Relaxed structures from a DFT study of these cases:
- the reaction MgBr* + Cl* + HBr(g) → MgBr2* + HCl(g) at a top Mg atom (originally bonded to 5 Cl) on MgCl2(10-14)
- the reaction MgBr2* → Mg vacancy + MgBr2(g) at a top Mg atom (originally bonded to 5 Cl) on MgCl2(10-14)
- the reaction Mg* + 2 Cl* → Mg vacancy + MgCl2(g) at a top Mg atom (originally bonded to 5 Cl) on MgCl2(10-14)
- the reaction Mg* + 2 Cl* + 2 HBr(g) → Mg vacancy + MgBr2(g) + 2 HCl(g) at a top Mg atom (originally bonded to 5 Cl) on MgCl2(10-14)
- the etch reaction MgCl2(s) + 2 HBr(g) → MgBr2(g) + 2 HCl(g) of bulk MgCl2 (R-3m)
- a top Mg atom (originally bonded to 5 Cl) carrying 1 Br (the surface has 1 Cl fewer) on MgCl2(10-14)
- a top Mg atom (originally bonded to 5 Cl) carrying 2 Br (the surface has 2 Cl fewer) on MgCl2(10-14)

They can include metastable forms and reference structures, such as a clean host or a free molecule. Learned potentials proposed many of the starting structures, and made any amorphous part.

A slab (Br2Cl46Mg24), relaxed in r2SCAN+rVV10 with the first 18 atoms held:
72
Lattice="13.0282 0 0 -5.1109 11.9838 0 0 0 27.5" pbc="T T F"
Cl 9.892 1.832 6.002
Cl 6.869 3.83 6.003
Cl 3.846 5.826 6.003
Cl 0.823 7.823 6.002
Cl -2.2 9.82 6
Cl 7.805 11.818 6
Cl 5.068 1.102 6.438
Cl 2.045 3.099 6.439
Cl -0.978 5.096 6.438
Cl 9.027 7.093 6.437
Cl 6.004 9.091 6.437
Cl 2.981 11.088 6.437
Mg 7.574 1.609 6.532
Mg 4.551 3.606 6.533
Mg 1.528 5.603 6.533
Mg -1.496 7.6 6.531
Mg 8.51 9.597 6.531
Mg 5.486 11.595 6.531
Mg 4.963 0.939 8.921
Mg 1.933 2.933 8.921
Mg -1.09 4.925 8.923
Mg 8.916 6.923 8.922
Mg 5.894 8.921 8.919
Mg 2.872 10.922 8.918
Cl 2.508 0.511 8.966
Cl 7.433 1.393 8.959
Cl -0.519 2.503 8.984
Cl 4.409 3.387 8.962
Cl 9.489 4.502 8.989
Cl 1.383 5.381 8.957
Cl 6.466 6.499 8.981
Cl -1.644 7.376 8.957
Cl 3.444 8.5 8.968
Cl 8.368 9.377 8.956
Cl 0.423 10.497 8.966
Cl 5.341 11.377 8.957
Cl 4.897 0.84 11.433
Cl 1.881 2.833 11.44
Cl -1.141 4.834 11.444
Cl 3.927 5.957 11.449
Cl 8.854 6.84 11.442
Cl 0.905 7.953 11.435
Cl 5.826 8.835 11.435
Cl -2.111 9.942 11.433
Cl 2.809 10.826 11.432
Cl 7.899 11.939 11.442
Mg 2.446 0.408 11.479
Cl 9.982 1.968 11.494
Mg -0.567 2.407 11.504
Cl 6.961 3.967 11.498
Mg 9.438 4.422 11.512
Mg 6.401 6.414 11.504
Mg 3.378 8.405 11.485
Mg 0.359 10.401 11.479
Mg 9.875 1.684 13.921
Mg 6.752 3.773 13.927
Mg 3.749 5.756 13.872
Mg 0.746 7.733 13.86
Mg -2.257 9.714 13.859
Mg 7.773 11.696 13.868
Cl 2.345 0.227 13.969
Cl -0.65 2.202 13.988
Cl 6.25 6.271 13.988
Cl 3.246 8.246 13.972
Cl 0.237 10.221 13.963
Br 9.378 4.332 14.172
Cl 4.431 3.54 14.416
Cl 1.433 5.509 14.381
Cl -1.564 7.497 14.393
Cl 8.46 9.47 14.38
Cl 5.465 11.444 14.403
Br 7.417 1.375 14.486

A slab (Br2Cl46Mg24), relaxed in r2SCAN+rVV10 with the first 18 atoms held:
72
Lattice="13.0282 0 0 -5.1109 11.9838 0 0 0 27.5" pbc="T T F"
Cl 9.892 1.832 6.002
Cl 6.869 3.83 6.003
Cl 3.846 5.826 6.003
Cl 0.823 7.823 6.002
Cl -2.2 9.82 6
Cl 7.805 11.818 6
Cl 5.068 1.102 6.438
Cl 2.045 3.099 6.439
Cl -0.978 5.096 6.438
Cl 9.027 7.093 6.437
Cl 6.004 9.091 6.437
Cl 2.981 11.088 6.437
Mg 7.574 1.609 6.532
Mg 4.551 3.606 6.533
Mg 1.528 5.603 6.533
Mg -1.496 7.6 6.531
Mg 8.51 9.597 6.531
Mg 5.486 11.595 6.531
Mg 4.963 0.941 8.923
Mg 1.932 2.931 8.924
Mg -1.095 4.921 8.921
Mg 8.918 6.922 8.921
Mg 5.896 8.924 8.918
Mg 2.872 10.923 8.918
Cl 2.508 0.513 8.973
Cl 7.433 1.393 8.959
Cl -0.523 2.499 8.985
Cl 4.407 3.388 8.961
Cl 9.485 4.499 8.979
Cl 1.377 5.38 8.959
Cl 6.467 6.501 8.973
Cl -1.643 7.374 8.958
Cl 3.446 8.502 8.965
Cl 8.37 9.377 8.957
Cl 0.424 10.5 8.968
Cl 5.344 11.378 8.957
Cl 4.903 0.844 11.436
Cl 1.874 2.836 11.441
Cl -1.157 4.826 11.445
Cl 3.932 5.959 11.441
Cl 8.854 6.829 11.441
Cl 0.911 7.953 11.433
Cl 5.832 8.833 11.433
Cl -2.103 9.949 11.44
Cl 2.814 10.827 11.434
Mg 2.45 0.416 11.486
Cl 9.974 1.951 11.485
Mg -0.58 2.404 11.503
Cl 6.944 3.964 11.465
Mg 9.423 4.405 11.502
Mg 6.403 6.412 11.488
Mg 3.382 8.405 11.481
Mg 0.365 10.403 11.483
Cl 7.9 11.938 11.467
Mg 9.843 1.754 13.922
Mg 6.765 3.792 13.897
Mg 3.756 5.752 13.863
Mg 0.757 7.722 13.856
Mg -2.23 9.712 13.863
Mg 7.816 11.711 13.898
Cl 2.366 0.245 13.978
Cl -0.68 2.229 13.984
Cl 9.293 4.241 13.983
Cl 6.277 6.263 13.98
Cl 3.255 8.236 13.969
Cl 0.254 10.221 13.969
Cl 4.437 3.542 14.384
Cl 1.441 5.501 14.38
Cl -1.554 7.481 14.371
Cl 8.499 9.471 14.387
Br 7.402 1.433 14.56
Br 5.398 11.368 14.564

A slab (Br2Cl46Mg24), relaxed in r2SCAN+rVV10 with the first 18 atoms held:
72
Lattice="13.0282 0 0 -5.1109 11.9838 0 0 0 27.5" pbc="T T F"
Cl 9.892 1.832 6.002
Cl 6.869 3.83 6.003
Cl 3.846 5.826 6.003
Cl 0.823 7.823 6.002
Cl -2.2 9.82 6
Cl 7.805 11.818 6
Cl 5.068 1.102 6.438
Cl 2.045 3.099 6.439
Cl -0.978 5.096 6.438
Cl 9.027 7.093 6.437
Cl 6.004 9.091 6.437
Cl 2.981 11.088 6.437
Mg 7.574 1.609 6.532
Mg 4.551 3.606 6.533
Mg 1.528 5.603 6.533
Mg -1.496 7.6 6.531
Mg 8.51 9.597 6.531
Mg 5.486 11.595 6.531
Mg 4.962 0.935 8.921
Mg 1.935 2.931 8.922
Mg -1.089 4.929 8.923
Mg 8.916 6.925 8.921
Mg 5.893 8.921 8.918
Mg 2.871 10.921 8.918
Cl 2.505 0.508 8.974
Cl 7.433 1.392 8.959
Cl -0.517 2.507 8.992
Cl 4.409 3.384 8.961
Cl 9.492 4.505 8.988
Cl 1.384 5.381 8.957
Cl 6.466 6.499 8.976
Cl -1.643 7.38 8.957
Cl 3.443 8.5 8.965
Cl 8.367 9.379 8.956
Cl 0.422 10.495 8.967
Cl 5.342 11.377 8.957
Cl 4.897 0.836 11.435
Cl 1.89 2.833 11.441
Cl -1.142 4.848 11.446
Cl 3.922 5.95 11.439
Cl 8.848 6.842 11.441
Cl 0.907 7.949 11.437
Cl 5.827 8.829 11.432
Cl -2.11 9.934 11.432
Cl 2.81 10.825 11.432
Mg 2.446 0.402 11.488
Cl 9.994 1.98 11.497
Mg -0.559 2.424 11.513
Cl 6.962 3.962 11.467
Mg 9.437 4.429 11.512
Mg 6.395 6.407 11.498
Mg 3.379 8.401 11.484
Mg 0.361 10.398 11.483
Cl 7.893 11.954 11.464
Mg 9.792 1.673 13.912
Mg 6.752 3.72 13.887
Mg 3.761 5.728 13.863
Mg 0.763 7.735 13.865
Mg -2.258 9.699 13.858
Mg 7.753 11.662 13.886
Cl 2.354 0.191 13.973
Cl 6.237 6.242 13.978
Cl 3.256 8.237 13.965
Cl 0.246 10.22 13.965
Br -0.603 2.296 14.178
Br 9.33 4.338 14.177
Cl 7.454 1.464 14.318
Cl 5.407 11.424 14.324
Cl 4.439 3.494 14.39
Cl 1.452 5.513 14.405
Cl -1.551 7.487 14.39
Cl 8.452 9.446 14.389

A slab (Br2Cl46Mg24), relaxed in r2SCAN+rVV10 with the first 18 atoms held:
72
Lattice="13.0282 0 0 -5.1109 11.9838 0 0 0 27.5" pbc="T T F"
Cl 9.892 1.832 6.002
Cl 6.869 3.83 6.003
Cl 3.846 5.826 6.003
Cl 0.823 7.823 6.002
Cl -2.2 9.82 6
Cl 7.805 11.818 6
Cl 5.068 1.102 6.438
Cl 2.045 3.099 6.439
Cl -0.978 5.096 6.438
Cl 9.027 7.093 6.437
Cl 6.004 9.091 6.437
Cl 2.981 11.088 6.437
Mg 7.574 1.609 6.532
Mg 4.551 3.606 6.533
Mg 1.528 5.603 6.533
Mg -1.496 7.6 6.531
Mg 8.51 9.597 6.531
Mg 5.486 11.595 6.531
Mg 4.958 0.937 8.921
Mg 1.946 2.94 8.925
Mg -1.084 4.934 8.927
Mg 8.919 6.942 8.924
Mg 5.892 8.922 8.921
Mg 2.867 10.916 8.916
Cl 2.51 0.518 8.987
Cl 7.423 1.389 8.952
Cl -0.498 2.517 8.996
Cl 4.415 3.392 8.959
Cl 9.491 4.528 8.999
Cl 1.389 5.391 8.959
Cl 6.47 6.507 8.995
Cl -1.635 7.389 8.958
Cl 3.442 8.496 8.973
Cl 8.365 9.388 8.957
Cl 0.416 10.497 8.973
Cl 5.343 11.369 8.952
Cl 4.914 0.85 11.439
Cl 1.907 2.853 11.45
Cl 5.824 8.849 11.444
Cl 2.807 10.82 11.433
Mg 2.467 0.427 11.51
Br 9.913 1.872 11.454
Mg -0.53 2.432 11.53
Cl 6.967 3.995 11.515
Mg 9.44 4.475 11.53
Cl -1.131 4.852 11.451
Cl 3.931 5.963 11.462
Mg 6.402 6.434 11.522
Cl 8.856 6.878 11.452
Cl 0.904 7.955 11.46
Mg 3.375 8.405 11.492
Cl -2.104 9.959 11.467
Mg 0.361 10.407 11.493
Cl 7.922 11.953 11.489
Mg 6.786 3.755 13.942
Mg 3.774 5.75 13.889
Mg 0.775 7.757 13.889
Mg -2.236 9.756 13.896
Mg 7.78 11.747 13.921
Cl 2.372 0.265 14.001
Mg 9.859 1.737 14.026
Cl -0.631 2.251 14.014
Cl 6.255 6.276 14.007
Cl 3.267 8.257 13.981
Cl 0.27 10.26 13.977
Br 9.397 4.388 14.203
Cl 4.467 3.527 14.429
Cl 1.457 5.527 14.405
Cl -1.535 7.543 14.445
Cl 8.474 9.516 14.413
Cl 7.511 1.533 14.464
Cl 5.482 11.521 14.56
